Relaxed structures from a DFT study of Zr on Si's site next to interstitial Na in SiO2 (P3221)

They can include metastable forms, forms that only their symmetry keeps from distorting, and reference structures, such as a clean host or a free molecule. Many lattices were held, and may come from another functional. Learned potentials proposed many of the starting structures, and made any amorphous part.

A supercell with the defect (1 Na, 96 O, 47 Si and 1 Zr atoms, charge +1), relaxed in r2SCAN:
145
Lattice="-12.2981 4.2602 0 -2.4596 -12.7805 0 7.3788 4.2602 10.8321" pbc="T T T"
Si -3.631 -6.213 0.003
Si -11.01 -2.038 0.013
Si -6.021 -1.988 0.02
Si -8.491 2.192 0.022
Si -5.94 -10.602 0.081
Si -13.604 -5.991 0.192
O -12.009 -6.005 0.489
O -11.897 2.479 0.519
O -2.165 -6.004 0.64
O -9.536 -1.779 0.612
O -4.546 -1.818 0.649
O -7.003 2.44 0.591
O -7.081 -6.028 0.673
O -4.51 -10.399 0.778
O -9.579 -6.823 1.036
O -4.615 -6.785 1.156
O -12.014 -2.502 1.197
O -7.042 -2.461 1.177
O -2.066 -2.535 1.18
O -4.556 1.634 1.152
O -9.489 1.71 1.194
O -2.039 -10.611 1.582
Si -11.026 -6.513 1.684
Si -6.057 -6.524 1.831
Si -1.186 -6.509 1.822
Si -8.527 -2.274 1.772
Si -3.529 -2.263 1.826
Si -6.024 1.893 1.763
Si -10.971 1.989 1.777
Si -3.578 -10.668 2.066
O -11.589 -7.878 2.327
O -8.999 -3.698 2.366
O 0.723 -3.619 2.41
O -6.627 0.53 2.374
O -6.604 -7.893 2.483
O -1.76 -7.858 2.493
O -4.056 -3.599 2.562
O -1.483 0.677 2.692
O -10.94 -5.387 2.839
O -8.55 -1.162 2.949
O -3.441 -1.076 2.915
O 1.362 -1.134 2.922
O -5.952 3.002 2.923
O -5.935 -5.389 2.974
O -1.109 -5.394 2.994
O -3.736 -9.494 3.17
Si -9.968 -4.29 3.514
Si -7.616 0.008 3.543
Si -10 4.291 3.543
Si -7.576 -8.574 3.582
Si -0.16 -4.25 3.608
Si -2.638 -8.436 3.722
Si -5.058 -4.226 3.665
Si -2.561 0.016 3.702
O -8.665 -7.503 4.116
O -8.52 1.204 4.135
O -10.84 -3.097 4.155
O 1.364 1.146 4.229
O -6.062 -3.096 4.251
O -1.098 -3.139 4.309
O -3.536 1.157 4.288
O -3.434 -7.25 4.461
O -9.078 -4.96 4.685
O 0.829 -4.864 4.733
O -9.013 3.703 4.682
O -1.649 -9.127 4.792
O -6.732 -0.578 4.757
O -4.211 3.645 4.8
O -4.18 -4.798 4.909
O -1.744 -0.666 4.921
Si -8.606 -6.381 5.278
Si 1.345 -6.268 5.335
Si -8.521 2.307 5.32
Si -6.137 -1.932 5.37
Si 1.309 2.249 5.406
Si -3.639 2.282 5.449
Si -1.205 -2.062 5.505
Si -3.643 -6.15 5.605
O -7.067 -6.31 5.762
O -4.64 -1.585 5.885
O -7.055 2.471 5.974
O -9.549 -1.765 6.09
O 2.768 2.468 6.051
O -2.183 2.561 6.093
O 0.222 -1.855 6.206
O 0.259 -6.837 6.396
O -2.25 -5.836 6.409
O 2.774 -2.423 6.494
O 0.285 1.734 6.543
O -7.062 5.986 6.543
O -2.274 -2.597 6.626
O -7.045 -2.418 6.627
O -4.626 1.736 6.611
O -4.68 -6.68 6.735
Si -6.261 -6.737 7.091
Si -3.764 -2.137 7.105
Si -6.117 1.947 7.186
Si -1.157 2.002 7.211
Si 3.788 1.988 7.207
Si -1.058 -6.573 7.252
Si 1.376 -2.257 7.257
Si -8.527 -2.216 7.259
O -4.462 -3.458 7.735
O -4.219 4.616 7.715
O -6.659 0.556 7.805
O -1.707 0.624 7.834
O -1.612 -7.943 7.872
O 1.036 -3.685 7.943
O -8.964 -3.644 7.868
O 3.28 0.622 7.894
O -6.621 -5.663 8.242
O -3.623 -1.084 8.308
O 3.875 3.142 8.338
O 1.421 -1.138 8.417
O -6.125 3.011 8.409
O -1.021 3.078 8.408
O -0.738 -5.523 8.462
O 3.793 -5.381 8.453
Na -2.582 -4.335 8.455
Si 2.382 -8.541 9.009
Si -2.624 -0.017 8.991
Si -7.592 0.081 9.039
Si -5.126 4.138 8.98
Si -0.092 4.222 9.043
Zr -5.625 -4.268 9.107
Si 0.157 -4.327 9.115
Si 2.325 0.036 9.056
O 3.764 -2.985 9.582
O -6.004 5.321 9.639
O 1.492 -7.37 9.671
O -0.936 -3.246 9.668
O -3.552 1.064 9.727
O 1.365 1.186 9.652
O -1.052 5.362 9.661
O -6.639 -2.894 9.983
O -1.643 -0.737 10.053
O -4.156 3.574 10.143
O -4.1 -4.958 10.166
O 5.748 3.576 10.167
O 0.864 3.675 10.223
O 1.01 -4.887 10.342
O 3.217 -0.534 10.279
O -6.678 -0.354 10.315
Si -1.111 -2.058 10.791
Si 6.27 2.187 10.793
